Relaxed surfaces of AgInTe2 (I-42d)

Miller indices refer to the conventional cell with roughly a = 6.6 Å, c = 12.8 Å. A slab's termination, or an adsorbate's site, needn't be the most stable one. Unless it was free, the lattice is the bulk crystal's, which may come from another functional.

A (110) slab (4 Ag, 4 In and 8 Te atoms), relaxed in r2SCAN with the first 8 atoms held:
16
Lattice="7.904 0 0 -2.5301 7.4881 0 0 0 21.3398" pbc="T T F"
Ag 3.952 0 9.518
Te 3.983 2.797 9.504
In -1.265 3.744 9.518
Te -1.218 6.563 9.531
Ag 0 0 11.822
Te 0.031 2.797 11.836
In 2.687 3.744 11.822
Te 2.734 6.563 11.808
Te 2.428 6.714 6.962
Te -0.071 2.834 7.162
In 7.297 0.183 7.862
Ag 2.263 4.187 7.882
In 3.345 0.183 13.478
Ag 6.215 4.187 13.457
Te 3.881 2.834 14.178
Te -1.524 6.714 14.378

A (110) slab with H added as an adsorbate (4 Ag, 1 H, 4 In and 8 Te atoms, net moment 0.8 μB), relaxed in r2SCAN with the first 8 atoms held:
17
Lattice="7.904 0 0 -2.5301 7.4881 0 0 0 21.3398" pbc="T T F"
Te 2.428 6.714 5.712
Te -0.071 2.834 5.912
In 7.297 0.183 6.612
Ag 2.263 4.187 6.632
Ag 3.952 0 8.268
Te 3.983 2.797 8.254
In -1.265 3.744 8.268
Te -1.218 6.563 8.281
Te 2.755 6.569 10.515
Te 0.059 2.768 10.569
In 2.776 3.739 10.643
Ag -2.448 7.415 10.665
Ag 6.208 3.905 12.334
Te -1.11 6.499 12.846
In 1.532 7.447 12.929
Te 3.823 2.807 13.044
H 2.464 6.957 14.296

A (110) slab with H added as an adsorbate (4 Ag, 1 H, 4 In and 8 Te atoms, net moment 0.6 μB), relaxed in r2SCAN with the first 8 atoms held:
17
Lattice="7.904 0 0 -2.5301 7.4881 0 0 0 21.3398" pbc="T T F"
Te 2.428 6.714 5.712
Te -0.071 2.834 5.912
In 7.297 0.183 6.612
Ag 2.263 4.187 6.632
Ag 3.952 0 8.268
Te 3.983 2.797 8.254
In -1.265 3.744 8.268
Te -1.218 6.563 8.281
In 2.707 3.978 10.545
Te 0.061 2.826 10.583
Te 2.99 6.748 10.56
Ag -2.112 7.353 10.831
In 3.116 0.592 11.423
Ag 5.995 3.935 12.161
Te 3.636 2.934 12.977
Te -0.959 6.252 13.279
H -2.132 7.192 13.992

A (110) slab with H added as an adsorbate (4 Ag, 1 H, 4 In and 8 Te atoms), relaxed in r2SCAN with the first 8 atoms held:
17
Lattice="7.904 0 0 -2.5301 7.4881 0 0 0 21.3398" pbc="T T F"
Te 2.428 6.714 5.712
Te -0.071 2.834 5.912
In 7.297 0.183 6.612
Ag 2.263 4.187 6.632
Ag 3.952 0 8.268
Te 3.983 2.797 8.254
In -1.265 3.744 8.268
Te -1.218 6.563 8.281
Te 0.067 2.925 10.601
In 2.783 3.879 10.607
Te 2.965 6.724 10.579
H 2.141 0.643 10.698
Ag 0.386 0.031 10.87
In 3.333 0.29 12.112
Ag 6.22 4.151 12.313
Te 3.85 2.912 13
Te -1.299 6.567 13.436

A (110) slab with H added as an adsorbate (4 Ag, 1 H, 4 In and 8 Te atoms, net moment 0.3 μB), relaxed in r2SCAN with the first 8 atoms held:
17
Lattice="7.904 0 0 -2.5301 7.4881 0 0 0 21.3398" pbc="T T F"
Te 2.428 6.714 5.712
Te -0.071 2.834 5.912
In 7.297 0.183 6.612
Ag 2.263 4.187 6.632
Ag 3.952 0 8.268
Te 3.983 2.797 8.254
In -1.265 3.744 8.268
Te -1.218 6.563 8.281
Te 0.068 2.863 10.584
In 2.717 3.97 10.553
Te 3.028 6.735 10.55
Ag -2.084 7.381 10.852
In 3.106 0.525 11.339
Ag 6.106 4.042 12.214
Te 3.731 2.841 12.895
Te -1.672 6.472 13.452
H -0.006 6.448 13.595

A (110) slab with H added as an adsorbate (4 Ag, 1 H, 4 In and 8 Te atoms, net moment 1 μB), relaxed in r2SCAN with the first 8 atoms held:
17
Lattice="7.904 0 0 -2.5301 7.4881 0 0 0 21.3398" pbc="T T F"
Te 2.428 6.714 5.712
Te -0.071 2.834 5.912
In 7.297 0.183 6.612
Ag 2.263 4.187 6.632
Ag 3.952 0 8.268
Te 3.983 2.797 8.254
In -1.265 3.744 8.268
Te -1.218 6.563 8.281
Te 0.004 2.586 10.555
In 2.622 3.704 10.584
Te 2.667 6.551 10.581
H 5.465 5.204 10.771
Ag -2.353 7.03 10.878
Ag 6.198 4.204 12.076
In 3.362 0.191 12.322
Te 3.85 2.853 12.956
Te -1.327 6.58 13.491

A (110) slab (4 Ag, 4 In and 8 Te atoms), relaxed in r2SCAN with the first 8 atoms held:
16
Lattice="7.904 0 0 -2.5301 7.4881 0 0 0 21.3398" pbc="T T F"
Te 2.428 6.714 5.712
Te -0.071 2.834 5.912
In 7.297 0.183 6.612
Ag 2.263 4.187 6.632
Ag 3.952 0 8.268
Te 3.983 2.797 8.254
In -1.265 3.744 8.268
Te -1.218 6.563 8.281
Te 2.824 6.608 10.536
Te 0.037 2.725 10.554
In 2.66 3.782 10.56
Ag -2.253 7.305 10.81
In 3.443 0.209 12.232
Ag 6.298 4.18 12.199
Te 3.907 2.88 12.902
Te -1.314 6.629 13.311

A (110) slab (4 Ag, 4 In and 8 Te atoms), relaxed in HSE06+D4 with the first 8 atoms held:
16
Lattice="7.904 0 0 -2.5301 7.4881 0 0 0 21.3398" pbc="T T F"
Te 2.428 6.714 5.712
Te -0.071 2.834 5.912
In 7.297 0.183 6.612
Ag 2.263 4.187 6.632
Ag 3.952 0 8.268
Te 3.983 2.797 8.254
In -1.265 3.744 8.268
Te -1.218 6.563 8.281
Te 0.055 2.753 10.519
In 2.664 3.78 10.522
Te 2.829 6.582 10.493
Ag -2.32 7.386 10.723
In 3.461 0.195 12.154
Ag 6.283 4.131 12.171
Te 3.88 2.852 12.841
Te -1.315 6.633 13.178

A (110) slab with H added as an adsorbate (4 Ag, 1 H, 4 In and 8 Te atoms, net moment 1 μB), relaxed in HSE06+D4 with the first 8 atoms held:
17
Lattice="7.904 0 0 -2.5301 7.4881 0 0 0 21.3398" pbc="T T F"
Te 2.428 6.714 5.712
Te -0.071 2.834 5.912
In 7.297 0.183 6.612
Ag 2.263 4.187 6.632
Ag 3.952 0 8.268
Te 3.983 2.797 8.254
In -1.265 3.744 8.268
Te -1.218 6.563 8.281
Te 0.082 2.796 10.526
Te 2.78 6.557 10.477
In 2.773 3.755 10.589
Ag -2.456 7.467 10.609
Ag 6.174 3.764 12.308
Te -1.044 6.387 12.67
In 1.561 7.449 12.839
Te 3.75 2.768 12.984
H 2.428 6.951 14.244

A (110) slab with H added as an adsorbate (4 Ag, 1 H, 4 In and 8 Te atoms), relaxed in HSE06+D4 with the first 8 atoms held:
17
Lattice="7.904 0 0 -2.5301 7.4881 0 0 0 21.3398" pbc="T T F"
Te 2.428 6.714 5.712
Te -0.071 2.834 5.912
In 7.297 0.183 6.612
Ag 2.263 4.187 6.632
Ag 3.952 0 8.268
Te 3.983 2.797 8.254
In -1.265 3.744 8.268
Te -1.218 6.563 8.281
Te 0.112 2.876 10.533
In 2.74 3.995 10.513
Te 2.983 6.757 10.551
Ag -2.171 7.448 10.74
In 3.035 0.484 11.308
Ag 6.108 3.969 12.147
Te 3.703 2.806 12.817
Te -1.864 6.451 13.296
H -0.223 6.563 13.581
